Relaxed structures from a DFT study of randomly placed Ti vacancies in TiSi2 (Fddd); 2.9 per 100 lattice sites, or 9% of the Ti sites

They can include metastable forms, forms that only their symmetry keeps from distorting, and reference structures, such as a clean host or a free molecule. Many lattices were held, and may come from another functional. Learned potentials proposed many of the starting structures, and made any amorphous part.

A periodic cell (140 Si and 64 Ti atoms), relaxed in PBEsol with the lattice free:
204
Lattice="-4.7385 -12.2486 4.2394 4.7383 4.0906 12.7407 -11.8475 8.1703 4.2511" pbc="T T T"
Si -1.168 -0.684 2.1
Si -3.557 0.675 2.098
Si -1.191 -3.387 2.161
Si -2.447 -1.406 4.145
Si -4.735 -10.896 4.202
Ti -4.735 -8.168 4.245
Si -4.75 -5.381 4.247
Ti -7.111 -4.068 4.213
Ti -0.006 -0.01 4.217
Ti -4.742 0.051 4.246
Si -2.372 1.317 4.231
Si -4.739 2.771 4.243
Si -2.361 -6.857 4.264
Ti -2.398 -4.09 4.287
Si -4.737 -2.619 4.256
Si -7.036 -1.409 4.328
Si -7.114 1.339 4.251
Si -9.493 2.786 4.254
Ti -7.116 4.101 4.25
Si -9.485 5.442 4.255
Ti -5.896 -10.23 6.347
Si -3.545 -0.724 6.337
Si -8.284 -8.89 6.356
Si -3.542 -8.881 6.353
Si -10.661 -7.44 6.362
Si -5.915 -7.441 6.356
Ti -8.283 -6.135 6.356
Ti -3.548 -6.096 6.373
Si -10.641 -4.753 6.357
Si -5.931 -4.758 6.367
Si -1.206 -4.782 6.397
Si -8.286 -3.402 6.354
Si -3.555 -3.369 6.412
Ti -1.213 -2.042 6.371
Si -13.012 -0.719 6.398
Si -8.307 -0.685 6.368
Si -10.643 0.709 6.386
Si -5.953 0.7 6.382
Si -1.197 0.692 6.354
Ti -3.562 2.028 6.36
Ti 1.188 2.034 6.369
Ti -13.037 2.053 6.377
Ti -8.296 2.058 6.367
Si -10.675 3.364 6.382
Si -5.933 3.37 6.371
Si -1.17 3.373 6.36
Si -8.304 4.829 6.368
Si -3.557 4.779 6.361
Ti -10.687 6.1 6.4
Ti -5.942 6.164 6.351
Si -7.023 -2.685 8.412
Si -11.762 -2.623 8.361
Si -9.586 -1.365 8.436
Si -4.821 -1.404 8.399
Si -4.725 -9.526 8.472
Ti -7.106 -8.171 8.479
Ti -2.362 -8.215 8.463
Si -4.724 -6.853 8.476
Si -9.49 -6.808 8.481
Si -11.856 -5.357 8.464
Si -7.109 -5.415 8.483
Ti -9.449 -4.066 8.505
Ti -4.697 -4.146 8.532
Ti 0.011 -4.047 8.485
Si -2.365 -2.761 8.513
Si -14.202 -1.353 8.499
Si 0.003 -1.324 8.483
Ti -11.852 0.047 8.527
Ti -7.164 0.014 8.517
Ti -2.401 -0.01 8.476
Si -9.471 1.328 8.503
Si -4.761 1.308 8.49
Si -0.004 1.344 8.486
Si -2.371 2.748 8.483
Si -11.86 2.763 8.501
Si -7.121 2.753 8.502
Si 2.378 2.772 8.494
Ti -9.48 4.1 8.499
Ti -4.742 4.092 8.494
Ti 0.028 4.108 8.469
Si -11.852 5.446 8.523
Si -7.11 5.43 8.491
Si -2.368 5.419 8.486
Si -9.458 6.853 8.482
Si -2.281 -5.503 8.586
Si -13.12 -4.691 10.515
Si -15.323 -3.449 10.506
Si -3.537 -7.479 10.582
Ti -5.905 -6.12 10.6
Si -8.285 -4.779 10.613
Si -5.932 -3.376 10.607
Si -1.182 -3.402 10.621
Si -10.701 -3.329 10.591
Ti -8.286 -2.074 10.558
Ti -12.988 -1.969 10.648
Ti -3.57 -2.032 10.601
Ti 1.183 -1.999 10.629
Si -5.924 -0.723 10.59
Si -1.196 -0.711 10.595
Si -3.563 0.689 10.608
Si 1.205 0.747 10.616
Ti -5.963 2.004 10.625
Ti -10.682 2.066 10.609
Ti -1.177 2.05 10.619
Si -8.308 3.367 10.629
Si -3.564 3.369 10.622
Si 1.177 3.381 10.615
Si -10.663 4.789 10.62
Si -5.932 4.778 10.621
Si -1.168 4.784 10.611
Ti -8.291 6.14 10.627
Ti -3.549 6.112 10.615
Si -10.667 7.475 10.606
Si -5.922 7.452 10.623
Si -8.289 8.9 10.614
Si -3.535 -4.774 10.656
Si -10.579 -0.648 10.711
Si -8.398 0.636 10.722
Si -12.981 0.73 10.667
Si -2.276 -6.747 12.629
Si -0.075 -5.491 12.638
Si -9.479 -5.397 12.73
Si -4.732 -5.419 12.744
Ti -11.853 -4.093 12.721
Ti -7.112 -4.085 12.743
Si -14.217 -2.762 12.719
Si 0.007 -2.771 12.735
Si -9.48 -2.748 12.718
Si -4.756 -2.738 12.734
Si -7.137 -1.332 12.696
Si -2.372 -1.33 12.723
Ti -4.761 0 12.728
Ti -0.003 -0.018 12.707
Si -2.386 1.353 12.728
Ti -2.348 4.067 12.739
Ti 2.389 4.121 12.712
Si -4.737 5.423 12.748
Si 0.011 5.419 12.736
Si -2.367 6.832 12.74
Ti -9.479 8.165 12.739
Ti -4.738 8.194 12.749
Ti -2.377 -4.041 12.764
Si -11.829 -1.315 12.77
Si -7.109 1.343 12.783
Si 2.305 1.404 12.812
Si -9.489 2.725 12.752
Si -4.764 2.745 12.752
Si 0.084 2.692 12.824
Ti -7.116 4.095 12.75
Si -9.485 5.409 12.754
Si -7.109 6.835 12.754
Si -7.112 9.509 12.764
Si -11.936 1.45 12.903
Si -10.564 0.627 14.744
Si -1.181 -7.442 14.825
Si -1.156 -4.78 14.843
Si -8.306 -3.355 14.845
Ti -5.957 -1.994 14.846
Si -3.549 -0.671 14.845
Si -8.382 -0.617 14.76
Si -1.189 0.728 14.823
Ti -3.538 -6.13 14.85
Si -5.92 -4.779 14.862
Si -3.563 -3.368 14.865
Si 1.202 -3.342 14.863
Ti -10.666 -2.07 14.88
Ti -1.186 -2.033 14.854
Si -13.019 -0.679 14.87
Si 1.168 -0.69 14.867
Si -5.906 0.719 14.879
Ti -8.286 2.096 14.9
Ti -3.54 2.056 14.884
Si -10.671 3.383 14.85
Si -5.939 3.382 14.886
Si -1.205 3.37 14.887
Si -8.312 4.805 14.883
Si -3.536 4.778 14.859
Ti -5.93 6.114 14.879
Ti -1.178 6.12 14.866
Si -8.295 7.481 14.881
Si -3.558 7.453 14.871
Si -5.924 8.897 14.884
Ti -8.271 10.259 14.885
Si -2.355 -5.405 16.973
Ti -4.736 -4.071 16.985
Si -7.108 -2.743 16.966
Si -2.362 -2.738 16.979
Si -9.476 -1.301 16.986
Si -4.736 -1.317 16.974
Ti -11.816 -0.028 17.007
Ti -7.127 -0.026 16.964
Si -9.478 1.317 16.985
Ti -9.48 4.022 16.997
Ti -4.713 4.11 16.976
Si -7.103 5.395 17.013
Si -9.481 6.87 17.004
Ti -7.136 8.202 17.013
Si -7.106 10.917 17.008
Si -4.83 1.424 17.055
Si -7.036 2.675 17.092
Ti -8.277 -2.059 19.093
Ti -10.66 2.099 19.077
Si -10.561 -0.616 19.209
Si -8.378 0.634 19.232

A periodic cell (140 Si and 64 Ti atoms), relaxed in PBEsol with the lattice free:
204
Lattice="-11.8432 -4.0851 0.0078 2.3605 -12.2483 8.5082 -2.3705 8.1513 12.7443" pbc="T T T"
Ti -10.666 -6.126 2.109
Si -8.288 -4.833 2.138
Si -10.662 -3.377 2.143
Si -5.923 -3.392 2.119
Ti -8.3 -2.04 2.113
Ti -3.561 -2.016 2.099
Si -5.924 -0.704 2.128
Si -1.172 -0.719 2.131
Si -1.259 -3.436 2.173
Si 0.008 -5.449 4.23
Si -9.472 -2.765 4.243
Si -4.739 -2.736 4.222
Si 0.015 -2.714 4.226
Si -7.108 -1.344 4.247
Si -2.358 -1.338 4.233
Ti -4.747 -8.121 4.291
Si -7.103 -6.81 4.289
Si -2.353 -6.847 4.264
Si -9.488 -5.43 4.258
Si -4.752 -5.414 4.289
Ti -11.843 -4.065 4.269
Ti -7.102 -4.078 4.26
Si -11.866 -1.312 4.259
Ti -4.733 -0.002 4.26
Si -2.368 1.333 4.254
Si -8.378 -8.789 6.283
Si -3.48 -3.462 6.273
Si -8.307 -11.52 6.368
Ti -10.702 -10.234 6.361
Ti -5.937 -10.19 6.358
Si -3.543 -8.899 6.379
Si 1.168 -8.898 6.369
Si -10.671 -7.587 6.422
Si -5.929 -7.471 6.414
Si -1.194 -7.459 6.372
Ti -3.548 -6.151 6.419
Ti -8.322 -6.118 6.431
Si -10.666 -4.831 6.375
Si -5.944 -4.781 6.4
Si -1.182 -4.694 6.427
Si -8.305 -3.367 6.38
Ti -10.66 -2.059 6.355
Ti -5.907 -2.067 6.358
Ti -1.157 -2.049 6.353
Si -8.303 -0.704 6.381
Si -3.543 -0.743 6.367
Si -5.924 0.689 6.385
Si -1.187 0.734 6.375
Ti -3.534 2.053 6.391
Si -10.729 0.657 6.496
Si -1.102 3.449 6.46
Si -9.479 -14.998 8.513
Si -7.117 -13.569 8.504
Si -2.379 -13.596 8.498
Ti -0.006 -12.255 8.521
Ti -9.494 -12.243 8.492
Ti -4.757 -12.248 8.516
Si -7.132 -10.898 8.495
Si -2.386 -10.914 8.507
Si -9.468 -9.508 8.466
Si -4.76 -9.498 8.506
Si -0.018 -9.485 8.503
Ti -7.146 -8.173 8.498
Ti -2.383 -8.157 8.504
Si -4.751 -6.818 8.531
Si -0.027 -6.819 8.505
Si -11.838 -5.409 8.508
Si -7.113 -5.431 8.526
Si -2.394 -5.427 8.548
Ti -9.48 -4.092 8.492
Ti -4.721 -4.085 8.485
Si -11.844 -2.791 8.493
Si -2.395 -2.768 8.47
Si -7.113 -2.737 8.504
Si -4.731 -1.351 8.498
Si -9.508 -1.307 8.496
Ti -7.14 0.02 8.515
Ti -2.364 -0.03 8.486
Si -4.733 1.324 8.502
Si -7.114 2.73 8.5
Si -2.358 2.706 8.514
Ti -4.713 4.068 8.498
Si -9.486 -6.826 8.55
Si -9.513 1.436 8.594
Si -10.75 -8.816 10.539
Si -1.128 -3.459 10.548
Si -8.308 -12.949 10.631
Si -5.948 -11.54 10.638
Si -1.197 -11.537 10.637
Ti -8.332 -10.184 10.616
Ti -3.572 -10.212 10.639
Ti 1.173 -10.21 10.624
Si -5.938 -8.874 10.631
Si -1.194 -8.88 10.633
Si -8.303 -7.472 10.647
Si -3.571 -7.468 10.643
Si 1.171 -7.435 10.626
Si -8.3 -4.775 10.62
Si -10.659 -3.361 10.617
Si -5.913 -3.356 10.625
Ti -3.546 -2.074 10.625
Ti -8.306 -2.019 10.623
Si -10.731 -0.682 10.605
Si -5.94 -0.734 10.632
Si -1.186 -0.744 10.612
Si -12.984 0.564 10.553
Si -3.55 0.675 10.607
Ti -5.941 2.007 10.635
Ti -1.178 1.994 10.638
Si -8.294 3.381 10.618
Si -3.536 3.353 10.636
Si -5.923 4.754 10.625
Ti -3.507 6.074 10.599
Ti -1.209 -6.164 10.658
Ti -10.663 -6.108 10.664
Ti -5.935 -6.116 10.655
Si -3.575 -4.781 10.652
Si -8.303 0.68 10.67
Si -11.76 1.353 12.64
Si 0.001 -5.409 12.743
Ti -11.841 -4.097 12.741
Ti -7.113 -4.121 12.73
Si -9.471 -2.753 12.73
Si -0.022 -2.773 12.749
Si -2.367 -1.36 12.738
Ti -4.723 0.034 12.737
Si -2.368 1.345 12.746
Si -9.564 2.652 12.679
Ti -7.118 4.049 12.746
Ti -2.344 4.085 12.75
Si -9.474 5.375 12.741
Si -4.72 5.396 12.737
Si -2.359 6.786 12.733
Ti -7.135 -12.249 12.775
Si -9.476 -10.921 12.764
Si -4.754 -10.927 12.767
Si -7.128 -9.518 12.762
Si -2.378 -9.509 12.766
Ti -9.501 -8.187 12.751
Ti -4.753 -8.183 12.76
Ti -0.007 -8.158 12.756
Si -7.113 -6.847 12.769
Si -2.382 -6.825 12.776
Si -9.47 -5.449 12.769
Si -4.747 -5.417 12.775
Ti -2.389 -4.066 12.768
Si -4.823 -2.683 12.835
Si -7.035 -1.405 12.835
Si -11.85 -1.325 12.768
Ti -9.456 -0.061 12.794
Si -7.11 1.319 12.78
Si -4.746 2.76 12.755
Ti -11.848 4.081 12.778
Ti -10.659 -10.184 14.884
Ti -5.956 -10.241 14.901
Si -8.303 -8.9 14.874
Si -3.571 -8.883 14.893
Si -10.664 -7.467 14.887
Si -5.924 -7.455 14.881
Si -1.183 -7.477 14.878
Ti -8.293 -6.139 14.895
Ti -3.566 -6.139 14.892
Si -10.659 -4.802 14.879
Si -5.925 -4.774 14.882
Si -1.191 -4.797 14.886
Si -8.284 -3.409 14.857
Si -3.561 -3.403 14.905
Ti -10.632 -2.079 14.854
Ti -1.203 -2.06 14.884
Si -12.934 -0.653 14.929
Si -8.291 -0.687 14.914
Si -3.571 -0.725 14.853
Si -5.909 0.749 14.896
Si -1.192 0.694 14.868
Ti -8.302 2.039 14.899
Ti -3.528 2.028 14.864
Si -10.724 0.644 14.96
Si -5.854 3.421 14.951
Si -7.035 -2.669 16.908
Si -4.819 -1.398 16.934
Si -9.391 -9.54 17.045
Ti -7.116 -8.152 16.994
Si -9.476 -6.865 17.01
Si -4.738 -6.852 17.013
Si 0.031 -6.839 16.983
Si -2.36 -5.452 17.01
Si -11.839 -5.421 17.001
Si -7.11 -5.405 17.002
Ti -9.468 -4.062 16.988
Ti -4.732 -4.13 17.032
Ti 0.032 -4.123 17.02
Si -11.866 -2.759 16.977
Si -2.372 -2.772 17.014
Si -9.477 -1.355 16.992
Ti -2.393 -0.05 16.981
Si -10.628 -8.927 19.15
Si -8.296 -7.452 19.139
Ti -10.666 -6.146 19.131
Ti -5.929 -6.122 19.124
Si -8.298 -4.812 19.118
Si -3.547 -4.809 19.14
Si -5.96 -3.374 19.118
Si -1.177 -3.423 19.13
Ti -3.572 -2.076 19.119

A periodic cell (140 Si and 64 Ti atoms), relaxed in PBEsol with the lattice free:
204
Lattice="-11.8387 -0.0029 -4.251 -2.3704 -12.2457 8.5009 -2.3626 8.1576 12.7443" pbc="T T T"
Ti -10.652 -2.037 -2.12
Si -8.279 -0.725 -2.124
Si -10.652 0.725 -2.119
Ti -9.486 -4.126 0.003
Si -11.835 -2.771 -0.004
Si -7.096 -2.764 0.006
Si -9.463 -1.324 0.005
Si -4.725 -1.337 0.002
Ti -11.832 -0.002 -0.001
Ti -7.098 0.001 -0.008
Ti -2.361 0.013 0.001
Si -9.469 1.342 0.014
Si -13.072 -7.453 2.089
Ti -10.671 -6.101 2.088
Si -13.013 -4.814 2.104
Si -8.289 -4.829 2.13
Si -10.662 -3.392 2.125
Si -5.907 -3.405 2.126
Ti -13.024 -2.065 2.114
Ti -8.287 -2.063 2.127
Ti -3.547 -2.051 2.122
Si -10.654 -0.731 2.128
Si -5.919 -0.718 2.118
Si -1.185 -0.716 2.131
Si -13.021 0.682 2.135
Si -8.288 0.716 2.122
Si -3.547 0.724 2.123
Ti -5.937 2.055 2.114
Si -13.012 3.374 2.142
Ti -10.66 1.999 2.154
Si -11.85 -6.838 4.203
Si -4.741 -5.423 4.243
Ti -7.115 -4.083 4.244
Si -4.734 -2.756 4.244
Si -7.109 -1.334 4.249
Si -2.369 -1.336 4.247
Ti -9.477 0.002 4.247
Ti -4.736 -0.007 4.242
Si -7.106 1.338 4.242
Si -2.356 1.328 4.248
Si -9.446 2.764 4.239
Si -4.73 2.751 4.232
Ti -11.819 4.083 4.235
Si -11.881 -9.487 4.278
Si -7.11 -6.823 4.273
Si -9.486 -5.443 4.258
Ti -11.847 -4.089 4.265
Ti -2.374 -4.068 4.261
Si -9.481 -2.78 4.256
Si -11.848 -1.348 4.251
Si -11.846 1.332 4.272
Si -8.374 -8.787 6.258
Ti -13.023 -6.112 6.33
Si -8.283 -11.523 6.367
Ti -10.658 -10.246 6.37
Ti -5.921 -10.177 6.365
Si -3.533 -8.864 6.362
Si -10.657 -7.574 6.364
Si -5.89 -7.451 6.39
Ti -8.297 -6.112 6.427
Ti -3.563 -6.13 6.361
Si -10.66 -4.827 6.378
Si -5.943 -4.805 6.384
Si -13.05 -3.377 6.377
Si -8.289 -3.379 6.385
Si -3.554 -3.383 6.365
Ti -5.921 -2.061 6.371
Ti -10.661 -2.042 6.382
Si -13.041 -0.702 6.379
Si -8.291 -0.716 6.379
Si -3.558 -0.702 6.378
Si -10.657 0.703 6.388
Si -5.917 0.71 6.376
Ti -13.056 2.007 6.404
Ti -8.285 2.028 6.376
Ti -3.549 2.05 6.358
Si -10.65 3.364 6.371
Si -5.907 3.378 6.354
Si -13 4.78 6.359
Si -8.28 4.786 6.364
Ti -10.642 6.114 6.375
Si -12.947 -8.788 6.474
Si -7.108 -10.907 8.49
Si -2.353 -10.882 8.503
Si -14.2 -9.52 8.525
Si -9.449 -9.503 8.466
Si -4.733 -9.464 8.496
Ti -7.131 -8.201 8.456
Ti -2.371 -8.138 8.535
Si -14.202 -6.819 8.48
Si -9.468 -6.833 8.525
Si -11.849 -5.422 8.494
Si -2.379 -5.423 8.472
Ti -14.264 -4.076 8.506
Ti -9.462 -4.114 8.504
Ti -4.734 -4.042 8.476
Si -11.855 -2.769 8.503
Si -7.106 -2.752 8.505
Si -2.379 -2.733 8.49
Si -14.264 -1.316 8.479
Si -9.478 -1.34 8.511
Si -4.761 -1.304 8.512
Ti -11.878 0.012 8.511
Ti -7.099 0.01 8.508
Ti -2.385 0.002 8.516
Si -9.464 1.336 8.511
Si -4.715 1.315 8.51
Si -11.845 2.738 8.492
Si -7.094 2.745 8.487
Si -2.369 2.728 8.509
Ti -14.194 4.119 8.473
Ti -9.457 4.077 8.504
Ti -4.734 4.064 8.502
Si -11.823 5.428 8.502
Si -7.094 5.417 8.486
Si -2.36 5.393 8.491
Si -9.45 6.842 8.494
Si -14.198 6.85 8.503
Si -4.817 -6.754 8.576
Si -7.024 -5.484 8.602
Si -14.275 1.453 8.606
Si -10.72 -8.809 10.529
Si -12.936 -7.529 10.539
Ti -3.539 -10.179 10.637
Si -5.924 -8.864 10.617
Si -8.282 -7.476 10.609
Si -3.564 -7.461 10.638
Ti -10.641 -6.089 10.647
Si -13.035 -4.788 10.614
Si -8.287 -4.761 10.638
Si -3.559 -4.779 10.598
Si -10.651 -3.371 10.616
Si -5.927 -3.344 10.602
Ti -3.571 -2.07 10.614
Ti -13.072 -2.017 10.596
Ti -8.256 -2 10.646
Si -10.664 -0.707 10.627
Si -8.271 0.693 10.639
Ti -10.669 2.043 10.622
Ti -5.906 2.07 10.615
Si -13.028 3.393 10.609
Si -8.272 3.366 10.63
Si -3.546 3.36 10.614
Si -10.656 4.77 10.629
Si -5.907 4.801 10.624
Ti -8.273 6.109 10.624
Ti -3.535 6.138 10.625
Si -5.901 7.462 10.615
Si -5.864 -0.672 10.726
Si -3.628 0.646 10.748
Si -13.035 0.702 10.654
Si -14.287 2.656 12.642
Ti -9.456 -8.149 12.722
Si -11.853 -6.852 12.735
Si -7.006 -6.767 12.653
Si -4.8 -5.482 12.681
Si -14.198 -5.427 12.74
Ti -11.836 -4.089 12.742
Si -14.206 -2.756 12.739
Si -9.449 -2.752 12.728
Si -4.827 -2.815 12.749
Si -11.862 -1.338 12.746
Ti -14.226 -0.071 12.75
Si -7.062 1.304 12.738
Si -4.717 5.378 12.749
Ti -4.717 -8.21 12.771
Si -9.452 -5.437 12.762
Ti -7.106 -4.095 12.751
Ti -9.45 -0.035 12.766
Si -11.823 1.304 12.759
Si -9.458 2.713 12.755
Si -4.64 2.73 12.77
Ti -7.059 4.034 12.768
Si -7.024 -1.455 12.87
Si -5.906 0.296 14.709
Ti -10.629 -2.075 14.835
Si -3.573 -0.436 14.768
Si -5.936 -7.432 14.863
Ti -8.265 -6.138 14.862
Ti -3.535 -6.145 14.853
Si -15.369 -4.778 14.887
Si -10.639 -4.79 14.875
Si -5.893 -4.833 14.876
Si -13.01 -3.369 14.87
Si -8.26 -3.403 14.868
Si -3.605 -3.338 14.891
Ti -15.375 -2.008 14.853
Si -8.307 -0.693 14.896
Ti -8.272 1.986 14.867
Si -5.876 3.308 14.893
Si -3.535 4.797 14.878
Si -12.956 -0.641 14.957
Si -10.735 0.623 14.956
Si -7.03 -2.687 16.921
Si -4.796 -1.388 16.887
Si -4.69 1.369 16.878
Si -7.093 -5.391 16.995
Ti -14.188 -4.067 17.008
Ti -9.447 -4.066 16.992
Ti -4.719 -4.109 17.026
Si -11.826 -2.736 16.973
Si -9.442 -1.364 16.982
Ti -7.08 0.045 16.979
Si -5.919 -3.339 19.117
